Relaxed structures from a DFT study of interstitial C at the coherent twin boundary on (10-11) in Ru (P63/mmc)

They can include metastable forms and reference structures, such as a clean host or a free molecule. Learned potentials proposed many of the starting structures, and made any amorphous part.

A guest at one site (CRu252), relaxed in r2SCAN:
253
Lattice="0 -9.7272 0 9.465 4.8636 0 0 0 37.0777" pbc="T T T"
Ru 8.112 -4.652 0.787
Ru 2.71 -4.649 0.79
Ru 5.411 -4.646 0.787
Ru 1.353 0.213 0.788
Ru 4.058 0.211 0.787
Ru 6.76 0.217 0.787
Ru 9.461 0.214 0.79
Ru 2.708 -7.273 1.127
Ru 1.353 -2.405 1.133
Ru 4.06 -2.405 1.127
Ru 6.763 -2.403 1.131
Ru 9.463 -2.409 1.127
Ru 5.407 2.461 1.131
Ru 8.11 2.459 1.127
Ru 1.353 -5.776 2.8
Ru 4.057 -5.783 2.85
Ru 6.76 -5.778 2.839
Ru 2.71 -0.908 2.842
Ru 5.411 -0.914 2.839
Ru 8.114 -0.919 2.85
Ru 9.46 3.956 2.842
Ru 1.353 -8.406 3.173
Ru 8.098 -3.556 3.168
Ru 0.004 -3.53 3.187
Ru 2.702 -3.53 3.187
Ru 5.406 -3.532 3.188
Ru 4.073 1.307 3.168
Ru 6.764 1.332 3.188
Ru 2.787 -6.919 4.859
Ru 5.403 -6.91 4.917
Ru 9.383 -2.056 4.859
Ru 1.353 -2.022 4.918
Ru 4.055 -2.039 4.915
Ru 6.767 -2.046 4.917
Ru 8.115 2.825 4.915
Ru 6.758 -4.67 5.235
Ru 9.457 -4.673 5.235
Ru 1.353 -4.595 5.159
Ru 4.088 -4.636 5.228
Ru 2.713 0.191 5.235
Ru 5.412 0.194 5.235
Ru 8.082 0.228 5.228
C 1.353 -6.343 6.154
Ru 2.718 -3.152 6.946
Ru 5.41 -3.161 6.944
Ru 6.761 1.703 6.944
Ru 9.453 1.712 6.946
Ru 8.079 -3.191 6.954
Ru 4.092 1.673 6.954
Ru 1.353 -8.146 7.052
Ru 5.407 -5.747 7.334
Ru 1.353 -0.942 7.325
Ru 4.059 -0.887 7.335
Ru 6.764 -0.884 7.334
Ru 8.112 3.976 7.335
Ru 2.777 -5.712 7.401
Ru 9.393 -0.849 7.401
Ru 0.01 -9.169 9.229
Ru 4.066 -6.933 9.23
Ru 6.764 -4.312 9.231
Ru 2.709 -2.073 9.233
Ru 5.413 -2.069 9.23
Ru 8.105 -2.07 9.23
Ru 2.695 0.558 9.229
Ru 5.406 0.552 9.231
Ru 6.757 2.794 9.23
Ru 9.461 2.791 9.233
Ru 1.353 -6.925 9.265
Ru 1.353 -4.298 9.274
Ru 4.074 -4.295 9.272
Ru 8.097 0.569 9.272
Ru 0.001 -5.744 11.133
Ru 2.705 -5.744 11.133
Ru 5.413 -5.743 11.122
Ru 1.353 -0.881 11.12
Ru 4.06 -0.887 11.123
Ru 6.758 -0.88 11.122
Ru 8.111 3.977 11.123
Ru 1.353 -8.028 11.522
Ru 2.707 -3.166 11.51
Ru 5.412 -3.167 11.511
Ru 8.114 -3.17 11.509
Ru 4.056 1.693 11.509
Ru 6.759 1.696 11.511
Ru 9.464 1.698 11.51
Ru 1.353 -4.654 13.209
Ru 4.057 -4.655 13.212
Ru 6.762 -4.656 13.209
Ru 9.464 -4.66 13.211
Ru 2.707 0.204 13.211
Ru 5.409 0.208 13.209
Ru 8.113 0.209 13.212
Ru 0 -6.905 13.531
Ru 2.705 -6.905 13.531
Ru 5.407 -6.902 13.53
Ru 1.353 -2.036 13.531
Ru 4.06 -2.038 13.531
Ru 6.763 -2.038 13.53
Ru 8.111 2.826 13.531
Ru 1.353 -8.39 15.249
Ru 0 -3.524 15.248
Ru 2.705 -3.524 15.248
Ru 5.411 -3.525 15.249
Ru 8.114 -3.526 15.25
Ru 4.056 1.338 15.25
Ru 6.76 1.338 15.249
Ru 1.353 -5.769 15.595
Ru 4.057 -5.767 15.597
Ru 6.761 -5.768 15.595
Ru 0 -0.904 15.595
Ru 2.705 -0.904 15.595
Ru 5.409 -0.904 15.595
Ru 8.113 -0.903 15.597
Ru 0.001 -7.263 17.3
Ru 2.705 -7.263 17.3
Ru 1.353 -2.399 17.3
Ru 4.057 -2.399 17.3
Ru 6.761 -2.399 17.3
Ru 5.409 2.465 17.3
Ru 8.113 2.465 17.3
Ru 0.001 -4.644 17.64
Ru 2.705 -4.644 17.64
Ru 5.409 -4.644 17.641
Ru 8.114 -4.643 17.641
Ru 1.353 0.22 17.641
Ru 4.057 0.22 17.641
Ru 6.761 0.22 17.641
Ru 1.353 -6.134 19.352
Ru 4.057 -6.134 19.352
Ru 6.761 -6.134 19.352
Ru 0 -1.271 19.352
Ru 2.705 -1.271 19.352
Ru 5.409 -1.271 19.352
Ru 8.114 -1.271 19.352
Ru 0.001 -8.379 19.692
Ru 1.353 -3.515 19.693
Ru 4.057 -3.515 19.693
Ru 6.761 -3.515 19.693
Ru 2.705 1.348 19.692
Ru 5.409 1.348 19.693
Ru 8.113 1.348 19.693
Ru 0.001 -5.01 21.398
Ru 2.705 -5.01 21.398
Ru 5.409 -5.01 21.398
Ru 8.114 -5.011 21.398
Ru 1.353 -0.147 21.397
Ru 4.057 -0.147 21.398
Ru 6.761 -0.147 21.398
Ru 1.353 -7.252 21.744
Ru 4.057 -7.253 21.744
Ru 0.001 -2.389 21.744
Ru 2.705 -2.389 21.744
Ru 5.409 -2.389 21.744
Ru 8.114 -2.389 21.744
Ru 6.761 2.474 21.744
Ru 0.001 -8.739 23.462
Ru 1.353 -3.875 23.462
Ru 4.057 -3.876 23.462
Ru 6.761 -3.875 23.462
Ru 2.705 0.988 23.462
Ru 5.409 0.988 23.462
Ru 8.113 0.988 23.462
Ru 0.001 -6.122 23.783
Ru 2.705 -6.122 23.783
Ru 5.409 -6.122 23.783
Ru 1.353 -1.258 23.783
Ru 4.057 -1.258 23.783
Ru 6.761 -1.258 23.783
Ru 8.114 3.605 23.783
Ru 1.353 -7.612 25.479
Ru 4.057 -7.612 25.48
Ru 0.001 -2.749 25.48
Ru 2.705 -2.749 25.48
Ru 5.409 -2.749 25.48
Ru 8.113 -2.749 25.48
Ru 6.761 2.115 25.48
Ru 1.353 -5.035 25.87
Ru 4.057 -5.034 25.869
Ru 6.761 -5.035 25.87
Ru 0.001 -0.171 25.869
Ru 2.705 -0.171 25.869
Ru 5.409 -0.171 25.87
Ru 8.114 -0.171 25.869
Ru 1.353 -8.705 27.754
Ru 0.001 -6.465 27.754
Ru 2.705 -6.465 27.754
Ru 5.409 -6.465 27.754
Ru 0.001 -3.841 27.754
Ru 2.705 -3.841 27.754
Ru 5.409 -3.841 27.754
Ru 8.113 -3.841 27.754
Ru 1.353 -1.601 27.753
Ru 4.057 -1.601 27.754
Ru 6.761 -1.601 27.754
Ru 4.057 1.022 27.754
Ru 6.761 1.022 27.754
Ru 8.113 3.262 27.754
Ru 1.353 -5.037 29.638
Ru 4.057 -5.036 29.638
Ru 6.761 -5.036 29.638
Ru 0.001 -0.172 29.638
Ru 2.705 -0.172 29.638
Ru 5.409 -0.172 29.638
Ru 8.113 -0.172 29.638
Ru 1.353 -7.614 30.028
Ru 4.057 -7.614 30.028
Ru 0.001 -2.75 30.028
Ru 2.705 -2.75 30.028
Ru 5.409 -2.75 30.028
Ru 8.114 -2.75 30.028
Ru 6.761 2.113 30.028
Ru 0.001 -6.124 31.725
Ru 2.704 -6.124 31.725
Ru 5.409 -6.124 31.725
Ru 1.353 -1.261 31.725
Ru 4.057 -1.261 31.725
Ru 6.762 -1.261 31.725
Ru 8.113 3.603 31.725
Ru 0 -8.742 32.046
Ru 1.353 -3.878 32.045
Ru 4.057 -3.878 32.045
Ru 6.762 -3.878 32.045
Ru 2.705 0.985 32.046
Ru 5.409 0.985 32.045
Ru 8.114 0.986 32.045
Ru 1.353 -7.257 33.764
Ru 4.057 -7.257 33.764
Ru 0.001 -2.393 33.764
Ru 2.705 -2.393 33.764
Ru 5.41 -2.393 33.763
Ru 8.113 -2.393 33.764
Ru 6.761 2.471 33.763
Ru 0 -5.014 34.111
Ru 2.705 -5.014 34.111
Ru 5.41 -5.014 34.11
Ru 8.114 -5.015 34.109
Ru 1.353 -0.152 34.109
Ru 4.057 -0.152 34.109
Ru 6.761 -0.151 34.11
Ru 0.001 -8.383 35.816
Ru 1.353 -3.523 35.817
Ru 4.058 -3.521 35.814
Ru 6.761 -3.521 35.815
Ru 2.705 1.344 35.816
Ru 5.409 1.343 35.815
Ru 8.113 1.343 35.814
Ru 1.353 -6.139 36.157
Ru 4.058 -6.138 36.155
Ru 6.762 -6.14 36.155
Ru 0.001 -1.277 36.156
Ru 2.704 -1.277 36.156
Ru 5.409 -1.276 36.155
Ru 8.113 -1.275 36.155

A guest at one site (CRu252), relaxed in r2SCAN:
253
Lattice="0 -9.7272 0 9.465 4.8636 0 0 0 37.0777" pbc="T T T"
Ru 8.11 -4.652 0.789
Ru -0.001 -4.649 0.796
Ru 2.705 -4.613 0.768
Ru 5.41 -4.649 0.796
Ru 1.342 0.203 0.782
Ru 4.067 0.203 0.782
Ru 6.764 0.212 0.789
Ru 2.705 -7.256 1.031
Ru 1.35 -2.395 1.136
Ru 4.059 -2.395 1.136
Ru 6.761 -2.407 1.133
Ru 9.433 -2.409 1.109
Ru 5.441 2.455 1.109
Ru 8.113 2.457 1.133
Ru 6.757 -5.767 2.845
Ru 1.264 -5.713 2.824
Ru 4.145 -5.713 2.824
Ru 2.705 -0.92 2.848
Ru 5.418 -0.932 2.84
Ru 8.117 -0.903 2.845
Ru 9.457 3.932 2.84
C 2.705 -7.077 3.036
Ru 1.265 -8.45 3.226
Ru 2.705 -3.51 3.2
Ru 5.417 -3.501 3.208
Ru 8.117 -3.529 3.202
Ru 4.144 1.277 3.226
Ru 6.757 1.334 3.202
Ru 9.457 1.363 3.208
Ru 1.349 -2.048 4.926
Ru 4.06 -2.048 4.926
Ru 6.761 -2.037 4.929
Ru 8.113 2.827 4.929
Ru 2.705 -6.909 5.032
Ru 5.442 -6.896 4.952
Ru 9.433 -2.032 4.952
Ru 9.463 -4.655 5.242
Ru 5.411 0.208 5.242
Ru 6.764 -4.654 5.251
Ru 1.342 -4.643 5.26
Ru 4.067 -4.643 5.26
Ru 2.705 0.173 5.272
Ru 8.111 0.21 5.251
Ru 1.353 -8.03 6.95
Ru 2.705 -3.167 6.951
Ru 5.414 -3.165 6.952
Ru 8.115 -3.171 6.955
Ru 4.056 1.697 6.95
Ru 6.759 1.693 6.955
Ru 9.46 1.699 6.952
Ru 5.414 -5.738 7.348
Ru 1.35 -0.883 7.343
Ru 4.059 -0.883 7.343
Ru 6.765 -0.886 7.348
Ru 9.46 -0.874 7.348
Ru 8.11 3.978 7.348
Ru 2.705 -5.724 7.373
Ru 1.348 -6.944 9.231
Ru 4.061 -6.944 9.231
Ru 1.351 -4.317 9.23
Ru 4.058 -4.317 9.23
Ru 6.76 -4.319 9.232
Ru 9.461 -4.32 9.237
Ru 0 -2.078 9.229
Ru 2.705 -2.074 9.228
Ru 5.409 -2.078 9.229
Ru 8.112 -2.079 9.23
Ru 2.705 0.547 9.233
Ru 5.413 0.543 9.237
Ru 8.114 0.545 9.232
Ru 6.762 2.785 9.23
Ru 2.705 -5.75 11.114
Ru 0.001 -5.747 11.115
Ru 5.408 -5.747 11.115
Ru 1.353 -0.884 11.115
Ru 4.056 -0.884 11.115
Ru 6.761 -0.884 11.115
Ru 8.113 3.98 11.115
Ru 1.352 -8.033 11.505
Ru 0 -3.169 11.507
Ru 2.705 -3.17 11.504
Ru 5.409 -3.169 11.507
Ru 8.113 -3.169 11.505
Ru 4.057 1.695 11.505
Ru 6.761 1.694 11.505
Ru 0 -9.523 13.202
Ru 1.353 -4.66 13.202
Ru 4.056 -4.66 13.202
Ru 6.761 -4.66 13.203
Ru 2.705 0.203 13.202
Ru 5.409 0.205 13.202
Ru 8.113 0.203 13.203
Ru 0 -6.906 13.523
Ru 2.705 -6.906 13.523
Ru 5.409 -6.906 13.523
Ru 1.353 -2.043 13.523
Ru 4.057 -2.043 13.523
Ru 6.761 -2.043 13.523
Ru 8.113 2.821 13.523
Ru 1.352 -8.392 15.241
Ru 0 -3.528 15.241
Ru 2.705 -3.529 15.241
Ru 5.409 -3.528 15.241
Ru 8.113 -3.528 15.241
Ru 4.057 1.335 15.241
Ru 6.761 1.335 15.241
Ru 1.352 -5.77 15.587
Ru 4.057 -5.77 15.587
Ru 6.761 -5.77 15.588
Ru 0 -0.907 15.587
Ru 2.705 -0.907 15.588
Ru 5.409 -0.907 15.587
Ru 8.113 -0.907 15.588
Ru 0 -7.265 17.292
Ru 2.705 -7.265 17.292
Ru 1.352 -2.402 17.292
Ru 4.057 -2.402 17.292
Ru 6.761 -2.402 17.292
Ru 5.409 2.462 17.292
Ru 8.113 2.462 17.292
Ru 0 -4.646 17.633
Ru 2.705 -4.646 17.633
Ru 5.409 -4.646 17.633
Ru 8.113 -4.646 17.633
Ru 1.352 0.217 17.633
Ru 4.057 0.217 17.633
Ru 6.761 0.217 17.633
Ru 1.352 -6.137 19.344
Ru 4.057 -6.137 19.344
Ru 6.761 -6.137 19.344
Ru 0 -1.273 19.344
Ru 2.705 -1.273 19.344
Ru 5.409 -1.273 19.344
Ru 8.113 -1.273 19.344
Ru 0 -8.381 19.685
Ru 1.352 -3.518 19.685
Ru 4.057 -3.518 19.685
Ru 6.761 -3.518 19.685
Ru 2.705 1.346 19.685
Ru 5.409 1.346 19.685
Ru 8.113 1.346 19.685
Ru 0 -5.012 21.39
Ru 2.705 -5.012 21.39
Ru 5.409 -5.012 21.39
Ru 8.113 -5.012 21.39
Ru 1.352 -0.149 21.39
Ru 4.057 -0.149 21.39
Ru 6.761 -0.149 21.39
Ru 1.352 -7.254 21.736
Ru 4.057 -7.254 21.736
Ru 0 -2.391 21.736
Ru 2.705 -2.391 21.736
Ru 5.409 -2.391 21.736
Ru 8.113 -2.391 21.736
Ru 6.761 2.473 21.736
Ru 0 -8.741 23.454
Ru 1.353 -3.877 23.454
Ru 4.057 -3.877 23.454
Ru 6.761 -3.877 23.455
Ru 2.705 0.987 23.454
Ru 5.409 0.987 23.454
Ru 8.113 0.987 23.455
Ru 0 -6.123 23.775
Ru 2.705 -6.123 23.775
Ru 5.409 -6.123 23.775
Ru 1.353 -1.259 23.775
Ru 4.057 -1.259 23.775
Ru 6.761 -1.259 23.775
Ru 8.113 3.604 23.775
Ru 1.353 -7.613 25.472
Ru 4.057 -7.613 25.472
Ru 0 -2.749 25.471
Ru 2.705 -2.75 25.472
Ru 5.409 -2.749 25.471
Ru 8.113 -2.75 25.472
Ru 6.761 2.114 25.472
Ru 1.352 -5.036 25.862
Ru 4.057 -5.036 25.862
Ru 6.761 -5.036 25.862
Ru 0 -0.171 25.862
Ru 2.705 -0.172 25.862
Ru 5.409 -0.171 25.862
Ru 8.113 -0.172 25.862
Ru 1.353 -8.705 27.746
Ru 0.001 -6.464 27.745
Ru 2.705 -6.465 27.745
Ru 5.408 -6.464 27.745
Ru 0 -3.841 27.746
Ru 2.705 -3.842 27.746
Ru 5.409 -3.841 27.746
Ru 8.113 -3.841 27.746
Ru 1.353 -1.601 27.747
Ru 4.056 -1.601 27.747
Ru 6.761 -1.601 27.747
Ru 4.057 1.022 27.746
Ru 6.761 1.022 27.746
Ru 8.113 3.262 27.747
Ru 1.353 -5.034 29.631
Ru 4.057 -5.034 29.631
Ru 6.762 -5.035 29.631
Ru 0 -0.172 29.631
Ru 2.705 -0.173 29.631
Ru 5.409 -0.172 29.631
Ru 8.113 -0.171 29.631
Ru 1.353 -7.613 30.021
Ru 4.057 -7.613 30.021
Ru 2.705 -2.75 30.019
Ru 0 -2.75 30.019
Ru 5.409 -2.75 30.019
Ru 8.113 -2.749 30.02
Ru 6.761 2.114 30.02
Ru 0 -6.122 31.716
Ru 2.705 -6.123 31.718
Ru 5.409 -6.122 31.716
Ru 1.353 -1.261 31.717
Ru 4.056 -1.261 31.717
Ru 6.761 -1.26 31.717
Ru 8.113 3.603 31.717
Ru 0.001 -8.74 32.037
Ru 1.352 -3.878 32.039
Ru 4.057 -3.878 32.039
Ru 6.761 -3.877 32.038
Ru 2.705 0.988 32.038
Ru 5.409 0.987 32.037
Ru 8.113 0.987 32.038
Ru 1.35 -7.254 33.758
Ru 4.059 -7.254 33.758
Ru -0.001 -2.391 33.757
Ru 2.705 -2.395 33.758
Ru 5.41 -2.391 33.757
Ru 8.112 -2.39 33.757
Ru 6.762 2.474 33.757
Ru 2.705 -5.013 34.101
Ru 5.413 -5.011 34.098
Ru 8.114 -5.012 34.103
Ru 1.349 -0.152 34.101
Ru 4.06 -0.152 34.101
Ru 6.76 -0.149 34.103
Ru 9.461 -0.147 34.098
Ru 1.35 -3.518 35.813
Ru 4.059 -3.518 35.813
Ru 6.764 -3.514 35.807
Ru 9.461 -3.524 35.807
Ru 2.705 1.327 35.784
Ru 5.413 1.34 35.807
Ru 8.11 1.349 35.807
Ru 6.759 -6.135 36.149
Ru 8.115 -1.272 36.149
Ru 1.356 -6.14 36.155
Ru 4.053 -6.14 36.155
Ru 2.705 -1.273 36.152
Ru 5.413 -1.276 36.15
Ru 9.461 3.588 36.15
